Relaxed structures: amorphous Ge13P10S40Te37

A learned potential made each cell by melting and quenching, and DFT then relaxed it at 0 K.

A cell of the glass, with its volume free (Ge13P10S40Te37), relaxed in r2SCAN+rVV10:
100
Lattice="14.5146 0 0 0 14.5146 0 0 0 14.5146" pbc="T T T"
Te 3.495 11.167 0.044
S 1.62 8.032 0.328
S 9.474 7.562 0.392
Te 6.223 3.26 0.583
Ge 2.049 5.841 0.616
S 10.428 11.138 0.765
S 0.105 4.684 0.886
Ge 12.521 10.409 0.888
S 5.834 14.042 0.862
S 6.374 6.783 1.318
Ge 9.313 9.393 1.641
S 7.262 10.274 1.718
S 13.813 12.017 1.691
S 12.769 8.347 1.75
Ge 4.343 12.763 1.859
Te 11.571 2.487 1.983
Te 7.697 0.281 2.382
Te 10.316 4.956 2.432
S 3.08 5.596 2.593
S 2.764 14.283 2.56
Ge 6.126 8.563 2.659
S 3.902 8.723 2.746
S 10.889 13.751 2.651
Te 3.09 3.229 3.252
Ge 12.767 12.881 3.476
S 10.099 8.894 3.693
S 5.153 11.924 3.815
S 1.527 11.058 3.928
Te 10.321 1.108 4.081
Te 6.541 4.526 4.237
Ge 3.639 10.376 4.231
Ge 1.727 13.276 4.245
S 14.245 14.351 4.287
Te 13.002 5.775 4.527
P 9.627 10.756 4.63
Te 6.371 0.517 4.802
S 6.819 8.421 4.797
Te 9.219 4.895 4.948
Te 11.831 11.601 5.566
Te 0.924 6.782 5.706
Te 2.028 3.276 5.771
P 5.014 7.79 5.761
Te 13.803 9.247 5.777
Te 12.83 3.414 5.879
S 3.898 9.566 6.291
S 2.629 13.737 6.253
Te 5.996 3.155 6.583
S 9.148 10.171 6.613
Te 7.892 13.922 6.809
Te 7.03 11.325 6.982
S 12.128 0.407 7.187
Te 11.947 7.914 7.31
P 1.789 12.15 7.445
Te 3.791 4.601 7.538
S 14.246 12.538 7.692
Te 6.284 7.549 8.017
P 14.027 0.136 8.149
P 9.777 2.71 8.074
Te 11.81 4.177 8.336
Te 0.621 5.936 8.353
Te 8.041 4.405 8.68
S 4.93 0.962 8.773
S 4.516 12.171 9.122
Ge 11.252 0.025 9.229
S 10.359 12.495 9.288
P 2.588 13.021 9.356
Te 0.846 8.357 9.624
Te 4.165 7.307 9.745
Te 12.568 8.863 9.811
P 5.749 13.805 9.845
S 9.777 1.578 9.892
S 13.278 0.182 10.156
S 1.792 1.711 10.482
S 9.497 5.494 10.555
Ge 3.999 1.563 10.714
Te 6.82 10.361 10.658
P 7.918 6.788 10.954
Te 1.209 11.673 10.994
S 4.982 3.476 11.258
Te 9.103 8.952 11.449
Te 10.509 12.164 11.689
S 4.825 14.266 11.735
Te 4.757 9.208 11.938
S 0.272 4.114 12.031
Ge 1.088 2.056 12.597
Te 8.167 13.101 12.73
S 7.218 6.09 12.907
S 13.131 6.639 12.906
Te 8.314 3.05 13.302
S 3.332 5.653 13.341
Te 1.509 13.129 13.312
S 14.217 0.63 13.422
Ge 4.315 3.626 13.386
S 13.46 10.007 13.4
P 13.584 4.71 13.596
S 11.911 3.724 13.845
Te 9.465 0.686 14.048
S 2.842 2.069 14.008
P 7.411 7.756 14.203
Ge 13.973 8.069 14.387

A cell of the glass, with its volume free (Ge13P10S40Te37), relaxed in r2SCAN+rVV10:
100
Lattice="14.4099 0 0 0 14.4099 0 0 0 14.4099" pbc="T T T"
P 2.514 11.631 0.438
Te 3.973 6.553 0.823
S 13.431 11.683 0.899
Te 3.662 2.689 1.14
Te 6.35 8.204 1.313
S 7.923 11.881 1.512
S 3.41 0.311 1.608
Te 9.732 7.29 1.649
Ge 7.315 14.015 1.686
Te 12.484 7.498 1.813
S 2.52 10.231 2.075
S 8.81 1.181 2.304
Te 0.289 1.57 2.324
Te 13.708 4.129 2.39
Te 12.074 0.636 2.694
Ge 12.597 12.505 2.826
Te 9.241 4.88 2.929
Te 2.73 7.095 3.129
Te 4.96 3.46 3.4
Te 4.1 11.323 3.529
S 6.203 14.038 3.652
Te 5.907 9.12 3.807
Te 10.842 10.827 3.791
S 0.197 12.392 3.863
Te 12.656 8.881 4.234
Ge 8.045 0.69 4.353
Te 2.72 4.58 4.636
Te 12.826 3.764 5.042
Te 10.776 5.554 5.124
S 9.318 13.544 5.335
S 7.916 2.641 5.463
Ge 14.232 13.493 5.749
P 11 0.322 5.825
Te 7.318 6.609 5.751
Te 1.631 9.187 5.928
S 3.869 0.536 6.031
S 0.462 1.214 6.034
Te 0.492 6.641 6.08
S 7.12 10.965 6.351
S 12.155 13.132 6.57
Te 4.29 4.32 7.013
Te 8.966 8.413 6.991
P 5.618 14.283 6.984
S 1.26 12.567 7.185
Ge 2.032 0.251 7.324
Te 5.151 6.829 7.527
Ge 7.91 2.249 7.684
S 11.426 3.049 7.999
S 0.585 3.726 8.137
P 6.884 11.713 8.153
Te 10.74 6.631 8.275
S 4.999 12.723 8.269
Te 10.179 1.006 8.355
S 6.053 1.324 8.487
Te 2.609 9.472 8.476
S 8.036 4.184 8.825
Te 0.097 6.457 8.885
S 8.285 12.94 8.936
Ge 13.37 2.823 9.21
S 2.63 0.938 9.327
Te 14.308 9.24 9.345
S 13.386 0.612 9.566
S 6.462 10.161 9.582
Te 10.042 10.789 9.558
P 6.154 4.09 9.856
Te 2.851 6.575 10.302
Te 11.32 8.371 10.398
S 1.093 12.345 10.526
Ge 0.918 0.203 10.613
P 8.042 10.082 10.996
S 13.075 4.07 11.052
S 6.44 2.603 11.407
Te 2.599 4.152 11.491
P 6.608 5.606 11.53
S 8.629 5.979 11.686
S 9.82 2.328 11.776
S 3.235 9.918 11.772
Te 5.272 7.635 11.85
S 12.957 10.944 12.001
S 7.391 11.754 12.169
S 3.676 0.614 12.372
P 0.349 11.958 12.427
Ge 11.917 2.825 12.496
Te 14.203 7.046 12.8
Ge 9.299 4.159 12.918
Te 1.066 1.077 13.046
P 5.959 3.995 12.985
P 1.821 10.316 13.064
S 12.907 1.057 13.276
S 10.429 13.338 13.639
Te 1.158 4.934 13.83
Ge 11.794 11.566 13.819
S 11.237 4.478 13.927
S 10.191 9.981 13.915
Ge 8.844 11.774 13.876
S 6.585 0.34 14.147
S 0.765 8.853 14.122
Ge 4.441 14.05 14.143
S 4.503 11.802 14.249
S 7.559 3.945 14.33

A cell of the glass, with its volume free (Ge13P10S40Te37), relaxed in r2SCAN+rVV10:
100
Lattice="14.4883 0 0 0 14.4883 0 0 0 14.4883" pbc="T T T"
P 6.272 7.14 0.338
S 4.01 4.483 0.818
Te 8.917 14.033 1.054
Te 0.124 6.201 1.203
Te 2.565 13.177 1.238
Te 13.282 10.98 1.296
Te 14.039 0.215 1.391
S 6.802 8.987 1.361
Te 5.011 11.83 1.373
S 9.489 6.951 1.824
Te 1.461 10.658 1.83
Te 7.859 3.622 1.976
Ge 2.54 5.683 1.992
S 4.559 1.353 2.233
S 3.428 7.777 2.234
P 9.953 4.975 2.39
Te 9.571 11.85 2.638
Ge 4.724 3.813 2.973
Ge 7.74 7.818 3.01
S 12.918 3.72 3.477
Te 12.25 12.193 3.665
S 1.205 1.407 3.92
S 2.651 4.573 3.881
P 5.072 0.63 4.007
S 7.076 0.057 4.139
S 6.365 6.372 4.057
Ge 4.517 7.684 4.152
S 5.107 9.847 4.361
S 9.751 5.114 4.497
S 8.75 9.042 4.599
S 3.957 13.45 4.582
S 9.931 1.447 4.753
Ge 11.947 5.109 4.928
S 12.972 7.105 4.877
S 0.332 12.311 4.935
Ge 14.198 2.664 4.977
P 7.855 1.869 5.072
Ge 0.49 14.359 5.474
S 4.715 1.958 5.594
Ge 6.909 9.697 5.678
S 3.259 7.124 5.92
S 13.169 1.079 6.14
S 0.723 4.253 6.232
S 7.238 11.732 6.469
Ge 3.826 0.069 6.558
S 10.412 13.469 6.647
S 13.635 9.458 6.805
P 10.11 1.111 6.874
P 12.643 7.59 6.928
S 11.893 4.337 7.044
P 3.428 10.817 6.956
S 7.998 1.375 7.136
S 1.782 0.264 7.323
S 6.427 8.296 7.322
Ge 4.179 8.58 7.358
Te 5.805 4.958 7.632
P 13.85 4.591 7.77
Ge 5.423 11.775 7.789
Te 8.477 4.942 7.903
S 14.253 6.637 8.027
S 10.395 10.674 8.063
S 5.156 13.963 8.205
Ge 12.608 10.46 8.531
S 13.455 12.513 8.562
P 10.185 12.72 8.603
S 2.328 11.202 8.715
S 14.018 3.547 9.397
S 3.592 7.99 9.427
Te 8.999 7.263 9.521
S 8.534 13.224 9.486
Te 5.498 2.868 9.633
Te 2.773 3.132 9.665
S 5.791 10.932 9.84
S 12.002 0.651 9.891
P 11.947 13.104 9.973
Ge 3.699 10.138 10.142
Te 11.237 5.945 10.547
Te 9.921 3.487 10.736
Te 12.789 9.252 10.851
Te 2.083 14.254 11.243
Te 6.555 7.242 11.282
Te 5.551 0.319 11.462
Te 0.5 6.367 11.502
Te 10.134 9.72 11.526
Te 13.443 1.466 12.08
Te 2.303 4.325 12.168
S 3.083 10.32 12.242
Te 1.099 11.955 12.354
Te 8.001 1.007 12.462
Te 11.166 2.892 13.166
Te 8.604 12.553 13.223
Te 3.388 1.157 13.28
Te 8.384 6.88 13.275
Te 5.924 11.554 13.277
S 4.921 7.656 13.384
Te 12.998 13.434 13.619
Te 8.137 3.901 13.692
Te 1.018 7.913 13.735
Te 10.188 10.312 14.322
Te 0.704 2.312 14.35

A cell of the glass, with its volume free (Ge13P10S40Te37), relaxed in r2SCAN+rVV10:
100
Lattice="14.5206 0 0 0 14.5206 0 0 0 14.5206" pbc="T T T"
Ge 6.984 9.091 0.037
S 11.633 1.637 0.081
Ge 9.983 3.146 0.2
S 1.043 11.481 0.225
Ge 7.017 12.695 0.182
S 10.722 5.223 0.306
P 13.622 12.259 0.498
S 5.977 1.986 1.14
S 0.048 3.805 1.236
S 7.01 5.051 1.219
Ge 8.916 6.353 1.152
S 12.466 10.721 1.43
S 0.807 0.19 1.671
Ge 4.529 8.868 1.69
S 9.155 2.569 2.219
P 7.205 3.26 2.251
S 3.715 6.89 2.288
S 6.697 8.991 2.258
Ge 1.419 10.696 2.278
S 7.012 12.763 2.39
P 13.854 13.388 2.427
S 0.451 8.688 2.459
Ge 0.287 2.119 2.727
S 3.609 10.617 2.762
P 8.852 11.758 2.84
Te 9.799 7.865 3.181
Te 10.402 13.65 3.401
Ge 2.026 7.596 3.555
S 4.233 0.264 3.702
S 0.346 12.071 3.706
S 2.154 2.633 3.877
Te 12.572 2.2 4.025
Te 11.746 6.179 3.996
S 6.593 3.188 4.109
S 1.088 5.795 4.47
P 2.407 0.688 4.707
S 8.369 11.002 4.699
Te 8.61 0.31 5.239
Te 5.117 13.078 5.188
Te 11.029 9.87 5.364
Te 7.534 5.774 5.524
S 2.634 8.41 5.528
Te 12.869 0.09 5.752
Te 13.237 8.283 5.926
S 2.966 12.271 5.98
Te 4.107 5.032 6.124
Te 9.99 4.862 6.243
P 2.038 6.47 6.295
S 7.62 8.177 6.361
S 2.951 1.323 6.71
Te 13.682 4.101 6.732
Te 8.618 12.642 6.949
S 5.244 10.233 7.057
Te 11.904 11.674 7.525
Ge 2.891 13.791 7.595
Te 6.918 1.692 7.736
P 6.114 8.392 7.79
Te 14.182 10.108 7.842
Te 13.76 1.648 7.997
Te 4.498 4.721 8.839
Te 8.819 3.608 8.885
S 1.11 13.407 8.889
S 4.715 13.575 8.891
Te 11.845 7.034 9.008
S 9.212 9.266 8.984
Ge 4.883 11.361 8.959
Te 14.12 5.516 9.115
Te 10.941 1.137 9.184
Te 8.314 14.426 9.342
P 7.207 9.245 9.63
Te 7.069 5.67 9.665
S 3.184 10.41 10.044
S 6.868 11.273 9.996
Te 1.898 2.796 10.239
Te 12.544 13.283 10.233
Ge 1.835 12.109 10.6
Te 10.184 5.67 10.72
Te 10.508 9.698 11.01
Te 2.453 6.838 11.18
S 6.582 8.228 11.183
P 14.222 2.123 11.34
Te 14.201 11.032 11.438
Te 10.267 12.369 11.537
Te 5.142 1.383 11.96
S 13.442 3.92 12.24
Te 3.06 4.327 12.203
P 4.771 13.354 12.232
S 2.672 13.525 12.163
S 8.528 3.074 13.021
S 0.286 1.138 13.152
Te 1.473 7.984 13.453
Ge 7.045 1.541 13.687
S 8.273 7.449 13.795
S 7.994 10.92 13.759
S 8.355 14.259 13.811
Te 13.394 7.192 13.913
S 4.809 9.013 13.994
Ge 13.548 2.703 14.11
Te 11.728 9.379 14.062
S 4.839 13.053 14.34

A cell of the glass, with its volume free (Ge13P10S40Te37), relaxed in r2SCAN+rVV10:
100
Lattice="14.5966 0 0 0 14.5966 0 0 0 14.5966" pbc="T T T"
Te 9.706 6.727 0.218
Te 6.899 14.481 0.289
Te 5.926 8.616 0.388
Te 0.785 10.758 0.535
Te 12.428 6.879 0.627
Te 9.042 10.948 0.593
S 3.054 11.686 0.674
Te 10.382 2.312 0.778
Te 1.159 6.65 1.331
Te 7.069 2.164 1.829
Te 3.048 0.432 1.865
S 13.962 3.267 1.872
Te 4.833 6.689 1.914
Te 11.062 14.302 2.241
Te 8.541 13.175 2.266
Ge 12.562 5.021 2.455
Te 4.344 2.719 2.561
S 5.71 11.226 2.685
Ge 3.475 11.158 2.785
P 1.08 3.395 3.037
Te 10.295 3.919 3.021
Te 6.969 5.283 2.991
S 2.392 9.22 3.234
P 0.96 5.523 3.62
Te 8.369 7.782 3.7
S 13.811 10.937 3.931
Te 13.852 0.582 4.315
S 13.597 5.866 4.295
S 2.543 12.33 4.478
Ge 1.281 10.49 4.693
Te 9.036 10.518 4.674
Ge 6.516 10.806 4.754
S 2.285 6.025 4.968
P 0.674 2.519 5.054
Te 3.006 1.582 5.403
S 5.239 9.163 5.627
S 11.339 13.068 5.687
S 10.84 1.646 5.844
Ge 12.929 11.507 5.896
Ge 8.186 7.139 6.183
S 7.705 2.767 6.292
S 5.803 12.271 6.281
P 12.371 0.25 6.397
S 1.362 9.306 6.628
S 12.244 9.493 6.596
S 6.307 5.916 6.717
P 4.409 10.735 6.842
S 9.909 5.75 6.898
S 14.436 12.566 7.149
S 1.98 0.455 7.41
Ge 9.374 1.809 7.542
S 8.293 8.917 7.542
P 6.959 4.197 7.641
Te 14.547 4.964 7.821
Te 2.736 4.497 8.024
Ge 0.801 10.836 8.151
S 9.301 14.341 8.342
S 13.701 2.769 8.372
P 8.919 4.919 8.485
S 4.977 9.818 8.757
Ge 12.131 9.797 8.785
S 5.67 3.568 8.938
Ge 1.037 1.694 8.969
S 10.745 11.507 9.05
S 2.469 12.092 9.035
S 9.932 3.293 9.218
S 6.619 12.551 9.395
Ge 9.061 8.212 9.481
S 11.285 7.924 9.667
S 14.129 10.047 9.81
S 2.296 3.221 10.007
S 8.416 6.073 10.126
P 3.758 10.848 10.114
Ge 8.072 14.003 10.236
Te 14.427 6.241 10.265
Te 12.876 14.059 10.252
S 0.506 0.227 10.607
S 4.203 14.335 10.655
S 8.142 9.693 10.859
P 5.206 12.492 10.963
S 7.39 1.321 11.093
Ge 9.945 11.045 11.112
P 5.245 1.453 11.417
Te 12.142 5.194 11.525
S 3.061 9.768 11.533
Te 11.372 1.229 11.927
S 9.32 13.067 11.86
Te 3.307 5.427 12.511
Te 13.382 2.948 12.596
Te 6.56 7.263 12.568
S 5.807 12.001 12.722
Te 11.507 9.821 12.751
Te 14.512 12.387 13.112
Te 5.92 4.711 13.204
Te 9.516 4.425 13.359
S 5.136 1.524 13.456
Te 2.277 0.895 13.813
Te 1.666 4.319 14.333
Te 14.227 0.218 14.414
Te 11.626 11.94 14.571

A cell of the glass, with its volume free (Ge13P10S40Te37), relaxed in r2SCAN+rVV10:
100
Lattice="14.5139 0 0 0 14.5139 0 0 0 14.5139" pbc="T T T"
Te 1.698 2.936 0.105
Te 12.207 4.753 0.397
P 8.749 6.975 0.515
Te 3.503 6.108 0.607
Ge 6.768 9.686 0.585
S 8.358 11.231 0.672
S 4.612 0.425 0.836
S 10.418 8.066 1.023
Te 11.151 13.339 1.049
S 4.68 10.299 1.193
Te 13.044 2.324 1.323
S 8.76 5.152 1.621
S 7.113 7.767 1.637
P 0.594 11.432 1.581
Te 14.369 7.216 1.963
Te 2.451 8.198 2.039
Te 10.717 1.219 2.388
Te 13.323 9.805 2.389
S 5.906 3.43 2.484
Ge 4.38 1.781 2.645
Ge 10.844 5.369 2.587
Te 13.77 13.316 2.614
S 7.388 13.807 2.644
Te 1.878 2.471 2.804
Ge 8.331 11.781 2.848
Te 4.617 5.354 3.062
Te 10.829 7.746 3.615
Te 10.683 12.028 3.862
S 7.035 10.39 3.997
S 11.036 3.818 4.179
Te 2.81 11.19 4.433
S 4.597 0.514 4.501
Ge 6.741 14.439 4.664
S 7.812 5.946 4.797
S 13.421 1.29 5.11
S 8.11 1.667 5.071
S 0.104 4.938 5.14
Te 1.211 13.432 5.052
Ge 12.378 4.847 5.676
S 2.578 2.728 5.934
Ge 7.703 11.229 5.967
S 11.652 6.854 6.079
S 9.884 11.174 6.165
Te 14.26 9.627 6.449
P 0.929 3.577 6.5
P 7.478 5.168 6.517
S 6.65 13.132 6.467
S 5.904 3.78 6.612
Te 2.492 9.646 6.659
P 13.808 2.085 6.858
P 7.438 2.285 6.984
Te 14.071 12.298 7.022
P 8.127 8.304 7.073
S 8.911 3.804 7.305
S 12.321 3.473 7.468
S 6.805 9.898 7.525
S 5.118 7.061 7.621
P 7.102 6.634 8.205
S 14.303 0.936 8.375
S 1.179 4.708 8.352
S 4.499 0.783 8.489
Te 10.099 8.704 8.63
P 3.152 4.121 8.828
Te 3.157 13.34 9.182
Ge 3.95 6.287 9.398
S 2.183 7.741 9.519
S 7.622 14.144 9.746
Te 11.704 5.978 9.998
S 4.667 9.824 10.122
Ge 5.92 1.032 10.179
S 6.663 3.143 10.225
S 1.429 10.808 10.327
Te 13.258 8.276 10.439
P 2.726 9.382 10.673
S 2.982 3.356 10.835
Ge 4.744 12.026 10.789
Te 10.237 1.995 11.105
Te 9.019 8.81 11.114
S 5.168 6.237 11.261
Te 7.286 12.328 11.296
Te 13.26 4.021 11.433
Te 11.368 12.183 11.407
Te 0.363 0.616 11.473
Ge 5.04 4.017 11.497
S 4.73 0.579 12.012
Te 9.821 6.295 12.1
Te 12.148 0.223 12.31
Te 0.821 5.643 12.274
S 2.777 8.651 12.675
S 3.784 12.139 12.841
S 6.357 9.437 12.902
Te 13.712 7.724 13.131
Te 9.326 2.795 13.534
Ge 4.302 10.108 13.499
S 5.482 3.75 13.664
Te 12.048 10.676 13.742
Te 0.196 11.521 13.654
Ge 5.764 1.509 13.777
Te 1.317 0.217 13.955
S 7.894 0.941 14.115
